Relaxed surfaces of La2Ti2O7 (Fd-3m)

Miller indices refer to the conventional cell with roughly a = 10.4 Å. A slab's termination, or an adsorbate's site, needn't be the most stable one. Unless it was free, the lattice is the bulk crystal's, which may come from another functional.

A (211) slab (20 La, 70 O and 20 Ti atoms), relaxed in r2SCAN with the first 38 atoms held:
110
Lattice="7.3734 0 0 0 18.061 0 0 0 26.2825" pbc="T T F"
O 1.843 0.434 11.464
O 1.843 13.979 11.464
O 4.077 1.939 11.852
O 6.983 1.939 11.852
O 4.077 6.454 11.852
O 6.983 6.454 11.852
Ti 0 0 12.077
Ti 3.687 0 12.077
La 0 9.03 12.077
La 3.687 9.03 12.077
O 0.39 11.607 12.302
O 3.296 11.607 12.302
O 0.39 16.122 12.302
O 3.296 16.122 12.302
O 5.53 4.082 12.69
O 5.53 17.627 12.69
O 1.843 3.763 13.141
La 1.843 6.02 13.141
Ti 5.53 6.02 13.141
O 1.843 8.278 13.141
Ti 1.843 15.051 13.141
La 5.53 15.051 13.141
O 5.53 7.959 13.592
O 5.53 12.474 13.592
O 0.39 0.434 13.98
O 3.296 0.434 13.98
O 0.39 13.979 13.98
O 3.296 13.979 13.98
La 0 3.01 14.206
La 3.687 3.01 14.206
Ti 0 12.041 14.206
Ti 3.687 12.041 14.206
O 4.077 5.587 14.431
O 6.983 5.587 14.431
O 4.077 10.102 14.431
O 6.983 10.102 14.431
O 1.843 11.607 14.819
O 1.843 16.122 14.819
O 0.49 9.39 7.824
O 5.413 1.026 7.991
La 4.342 3.421 7.992
O 3.253 9.94 7.964
O 3.491 5.388 8.14
Ti 3.802 11.566 8.101
O 0.157 6.192 8.16
O 5.466 11.401 8.403
O 2.466 2.227 8.605
La 5.843 8.537 8.596
O 5.513 15.965 8.566
O 1.852 15.944 8.75
La 1.823 0.153 9.033
Ti 1.693 8.997 9.049
Ti 5.499 17.713 9.07
O 5.47 6.494 9.609
O 3.192 7.877 9.621
O 3.288 12.542 9.567
Ti 7.353 5.921 9.824
Ti 3.662 6.086 9.849
O 0.347 12.623 9.867
La 0.066 14.987 9.864
O 0.416 8.014 9.987
La 3.59 15.087 9.971
O 6.874 3.933 10.071
O 3.963 17.615 10.109
O 7.045 17.691 10.112
O 4.163 3.924 10.201
O 1.821 10.191 10.518
O 1.831 5.438 10.554
O 5.518 9.668 10.75
La 1.82 3.153 10.756
La 5.588 11.959 10.919
Ti 1.69 12.084 11.006
O 5.51 14.289 10.973
Ti 5.575 3.137 11.202
Ti 5.575 8.904 15.081
O 5.51 15.812 15.309
Ti 1.69 18.018 15.276
La 5.588 0.082 15.364
O 5.518 2.372 15.533
La 1.82 8.888 15.527
O 1.831 6.603 15.728
O 1.821 1.849 15.764
O 4.163 8.117 16.082
O 6.874 8.107 16.211
O 7.045 12.41 16.17
O 3.963 12.487 16.173
O 0.416 4.027 16.296
La 3.59 15.015 16.312
Ti 3.662 5.955 16.434
La 0.066 15.114 16.418
O 0.347 17.478 16.415
Ti 7.353 6.12 16.459
O 3.192 4.164 16.661
O 5.47 5.546 16.674
O 3.288 17.559 16.715
Ti 1.693 3.044 17.233
La 1.823 11.888 17.25
Ti 5.499 12.389 17.212
O 1.852 14.157 17.532
La 5.843 3.503 17.687
O 2.466 9.813 17.678
O 5.513 14.137 17.717
O 5.466 0.639 17.88
O 0.157 5.849 18.123
O 3.491 6.653 18.143
Ti 3.802 0.475 18.181
O 3.253 2.101 18.319
La 4.342 8.619 18.291
O 5.413 11.015 18.291
O 0.49 2.651 18.459
